Relaxed structures from a DFT study of a Si dangling bond (backed by two Si and one O) near the interface of HfO2/SiO2 on Si(001)

They can include metastable forms and reference structures, such as a clean host or a free molecule. Learned potentials proposed many of the starting structures, and made any amorphous part.

A reaction's end (H5Hf33O131Si122, net moment 1 μB), relaxed in HSE06:
291
Lattice="10.8885 0 0 0 10.8885 0 1.0762 -0.3654 37.9438" pbc="T T T"
O 2.852 2.707 0.154
O 8.313 8.099 0.209
Si 4.028 3.832 0.289
Si 9.457 9.25 0.262
Si 1.591 1.711 0.418
Si 1.999 7.037 0.369
Si 4.097 9.374 0.422
Si 7.195 6.96 0.495
Si 7.503 1.782 0.574
Si 9.169 3.556 0.617
Si 0.235 8.129 1.535
Si 2.819 0.034 1.616
Si 8.476 -0.001 1.709
Si 5.666 2.762 1.654
Si 3.019 5.445 1.71
Si 5.625 8.177 1.74
Si 0.095 2.742 1.849
Si 8.297 5.369 1.794
Si 4.263 1.36 2.971
Si 9.777 6.778 2.985
Si 1.517 9.511 2.991
Si 7.026 9.555 3.038
Si 1.553 4.14 3.058
Si 4.333 6.783 3.119
Si 9.775 1.273 3.186
Si 6.916 4.087 3.152
Si 5.62 0.008 4.37
Si 2.918 2.721 4.363
Si 8.339 2.686 4.425
Si 0.204 5.471 4.422
Si 8.395 8.146 4.354
Si 2.898 8.167 4.371
Si 5.632 5.446 4.526
Si 0.245 10.814 4.484
Si 4.268 9.525 5.74
Si 6.97 1.343 5.766
Si 1.596 1.353 5.771
Si 4.24 4.058 5.791
Si 9.722 4.075 5.752
Si 1.558 6.818 5.767
Si 7.047 6.819 5.787
Si 9.722 9.475 5.782
Si 2.943 0.002 7.14
Si 8.347 -0.026 7.095
Si 0.202 2.712 7.103
Si 5.625 2.707 7.124
Si 2.894 5.441 7.121
Si 8.382 5.429 7.141
Si 11.084 8.134 7.142
Si 5.638 8.171 7.105
Si 9.706 1.348 8.441
Si 4.302 1.361 8.514
Si 1.549 4.077 8.48
Si 6.989 4.064 8.475
Si 4.279 6.787 8.463
Si 9.733 6.784 8.514
Si 1.563 9.505 8.468
Si 6.992 9.528 8.471
Si 11.05 -0.035 9.777
Si 2.94 2.749 9.84
Si 8.336 2.683 9.823
Si 5.63 5.426 9.83
Si 2.942 8.158 9.829
Si 8.329 8.154 9.825
Si 5.675 0.003 9.858
Si 11.088 5.415 9.86
Si 1.564 1.307 11.072
Si 9.68 4.048 11.166
Si 1.57 6.804 11.182
Si 6.972 6.79 11.187
Si 4.348 9.496 11.187
Si 9.655 9.549 11.169
Si 7.012 1.346 11.266
Si 4.299 4.103 11.256
Si 2.954 -0.007 12.433
Si 11.066 2.612 12.393
Si 11.028 8.175 12.443
Si 8.316 5.424 12.524
Si 5.656 2.714 12.631
Si 2.957 5.524 12.597
Si 5.695 8.163 12.615
Si 8.335 -0.043 12.662
Si 1.54 3.998 13.656
Si 9.703 6.81 13.832
Si 1.579 9.467 13.798
Si 4.284 1.275 13.912
Si 9.796 1.308 13.909
Si 7.004 4.101 14
Si 4.264 6.935 14.046
Si 7.035 9.464 14.126
H 1.452 8.167 14.676
Si 10.937 5.196 14.944
Si 2.626 2.486 15.033
Si 0.549 0.147 15.171
Si 8.747 2.976 15.152
Si 5.865 5.759 15.29
Si 3.396 8.817 15.273
Si 5.191 10.435 15.252
Si 8.268 7.818 15.43
O 1.577 1.352 15.556
O 9.855 4.12 15.601
O 7.081 6.748 15.742
O 0.928 6.06 16.022
O 3.028 3.309 16.38
O 8.222 2.204 16.495
H 5.522 0.038 16.62
O 11.22 10.265 16.604
O 5.136 5.391 16.703
H 1.373 5.577 16.721
O 2.603 8.78 16.733
O 8.96 8.061 16.91
Si 1.32 9.377 17.555
Si 2.614 3.362 17.939
O 6.532 3.565 17.879
Si 7.904 2.716 17.993
O 1.118 4.045 18.068
Si 5.35 4.638 18.105
O 10.025 5.905 18.063
Si 9.827 7.506 18.176
O 11.277 8.224 18.2
O 9.277 3.448 18.488
O 2.653 1.885 18.553
O 3.868 4.167 18.601
Si 10.525 4.491 18.673
O 1.939 10.259 18.763
O 7.478 1.509 18.953
O 5.947 5.565 19.289
Si 2.057 0.775 19.549
O 9.047 7.801 19.602
O 0.566 1.315 19.917
O 6.669 10.098 19.974
O 10.758 4.689 20.243
Si 7.538 0.566 20.25
O 9.131 0.28 20.455
Si 6.384 5.199 20.807
O 2.94 0.631 20.884
Si 10.388 1.056 21.074
O 7.825 4.546 21.085
Si 9.206 8.01 21.204
Hf 6 8.817 21.295
O 5.277 4.181 21.446
O 6.375 6.676 21.496
O 7.072 1.232 21.636
O 10.361 8.963 21.623
O 3.254 5.787 21.675
Hf 9.714 4.48 21.84
O 10.024 2.43 21.925
O 4.156 8.255 21.885
O 9.314 6.59 22.042
O 7.857 8.574 22.024
O 2.849 3.18 22.192
Si 3.889 4.398 22.208
O 1.562 7.729 22.158
O 11.043 0.299 22.348
Si 3.022 7.216 22.377
O 5.424 10.279 22.579
Hf 3.136 1.066 22.799
Hf 0.701 9.258 23.137
O 11.28 4.834 23.159
Hf 7.584 6.66 23.317
O 2.598 9.984 23.288
Hf 6.58 0.874 23.528
O 4.896 1.965 23.582
O 1.58 1.847 23.733
O 6.476 5.038 23.829
O 3.843 4.633 23.86
O 8.858 4.889 23.943
Hf 10.435 1.565 23.967
O 8.404 2.006 24.013
O 3.355 7.239 24.049
O 5.888 7.634 24.042
Hf 4.449 9.218 24.126
Hf 1.845 3.857 24.186
Hf 10.428 6.054 24.739
O 11.465 7.849 24.667
O 10.641 10.629 24.742
O 8.73 7.458 24.782
O 6.22 10.181 24.897
Hf 7.499 3.632 25.02
Hf 5.049 5.947 24.995
O 3.711 0.362 25.069
O 11.002 3.093 25.268
O 6.575 1.701 25.535
O 1.379 5.508 25.467
Hf 4.541 2.214 25.718
O 2.715 3.029 25.898
O 5.588 4.034 25.933
Hf 2.162 7.34 26.015
O 3.713 8.801 26.026
O 6.7 6.291 26.335
O 3.76 6.051 26.512
O 8.61 9.784 26.523
O 9.784 6.013 26.611
Hf 6.827 -0.226 26.758
Hf 8.303 7.599 26.785
Hf 10.528 10.444 26.795
O 1.457 0.792 26.86
O 7.987 3.773 26.915
O 1.284 9.14 26.877
Hf 3.021 10.492 26.914
O 9.929 1.473 27.044
Hf 0.937 2.729 27.166
O 4.694 0.914 27.352
O 6.506 8.842 27.566
Hf 6.511 4.936 27.902
O 9.977 7.95 28.022
O 1.948 6.921 28.071
O 7.262 1.155 28.187
O 10.385 3.93 28.207
O 2.241 3.803 28.323
Hf 8.873 2.514 28.384
O 4.91 3.693 28.465
Hf 3.38 5.485 28.494
O 8.025 6.192 28.551
Hf 9.956 5.874 28.751
O 5.218 6.412 28.85
O 2.774 9.736 28.876
O 10.623 10.343 28.872
Hf 0.835 8.526 28.979
Hf 5.596 1.895 29.207
O 0.921 1.884 29.36
O 7.298 3.48 29.413
Hf 5.768 8.351 29.394
O 5.406 10.503 29.655
O 3.729 1.524 29.9
O 11.068 6.949 30.112
Hf 2.355 2.986 30.205
O 9.268 1.884 30.27
O 2.899 5.118 30.378
O 7.376 8.227 30.379
Hf 3.61 10.384 30.528
Hf 10.893 0.499 30.585
O 9.542 4.659 30.764
O 4.416 8.5 30.9
O 0.904 9.37 30.885
O 5.854 2.503 31.248
Hf 7.929 3.252 31.403
O 1.942 0.858 31.605
O 1.065 3.699 31.666
Si 7.716 8.417 31.944
Si 10.585 4.505 31.976
O 3.512 3.398 32.063
O 7.072 4.93 32.092
Hf 11.163 7.874 32.142
O 9.175 7.855 32.195
O 9.881 0.105 32.277
O 2.403 7.224 32.259
O 7.469 9.961 32.325
Si 4.828 2.604 32.515
Hf 2.52 5.199 32.46
O 7.819 1.716 32.634
O 11.245 5.823 32.617
O 3.209 9.849 32.701
O 6.513 7.598 32.762
Si 8.414 0.256 32.928
O 4.246 1.125 32.876
O 4.735 5.964 32.95
Si 2.737 0.481 32.995
Hf 4.059 7.965 32.964
O 9.782 3.598 33.09
Si 6.382 5.949 33.1
O 5.426 3.306 33.856
O 11.181 8.715 33.936
O 1.915 0.784 34.312
O 2.443 5.217 34.418
O 8.267 0.072 34.549
O 7.187 5.845 34.513
Si 9.989 3.436 34.748
O 3.42 7.629 34.818
O 11.511 2.881 35.097
O 3.484 2.519 35.34
O 8.797 2.503 35.265
O 9.627 4.905 35.303
O 9.26 7.454 35.252
Si 5.108 2.781 35.382
Si 2.448 6.465 35.439
Si 10.751 8.133 35.368
O 6.202 1.565 35.517
Si 1.953 1.944 35.454
Si 8.48 6.056 35.484
Si 7.814 1.241 35.564
O 11.831 6.989 35.729
O 5.429 3.778 36.631
O 10.794 9.209 36.613
O 1.865 1.244 36.91
O 2.868 5.893 36.901
O 7.852 5.993 36.978
O 8.147 0.784 37.065
H 10.72 3.606 37.227
H 5.821 9.582 37.156
O 4.088 7.88 37.895
